Relaxed crystal structures

Ag3Al (R3), relaxed in r2SCAN:
{"group": "R3", "cell": {"a": 9.855, "c": 11.964}, "sites": [["Ag", "9b", 0.0076, 0.8342, 0], ["Ag", "9b", 0.0534, 0.1919, 0.6162], ["Ag", "9b", 0.0938, 0.347, 0.833], ["Ag", "9b", 0.1261, 0.7475, 0.4391], ["Ag", "9b", 0.1903, 0.0595, 0.3845], ["Al", "3a", 0, 0, 0.1841], ["Al", "3a", 0, 0, 0.8164], ["Al", "9b", 0.0325, 0.5786, 0.8966]]}

Ag3Cd (I4/mmm), relaxed in r2SCAN:
{"group": "I4/mmm", "cell": {"a": 4.158, "c": 8.299}, "sites": [["Ag", "2a", 0, 0, 0], ["Ag", "4d", 0, 0.5, 0.25], ["Cd", "2b", 0, 0, 0.5]]}

Ag3Hg (P63/mmc), relaxed in r2SCAN:
{"group": "P6_3/mmc", "cell": {"a": 5.913, "c": 4.833}, "sites": [["Ag", "6h", 0.8359, 0.6718, 0.25], ["Hg", "2c", "1/3", "2/3", 0.25]]}

MgAg3 (I4/mmm), relaxed in r2SCAN:
{"group": "I4/mmm", "cell": {"a": 4.121, "c": 8.209}, "sites": [["Mg", "2a", 0, 0, 0], ["Ag", "2b", 0, 0, 0.5], ["Ag", "4d", 0, 0.5, 0.25]]}
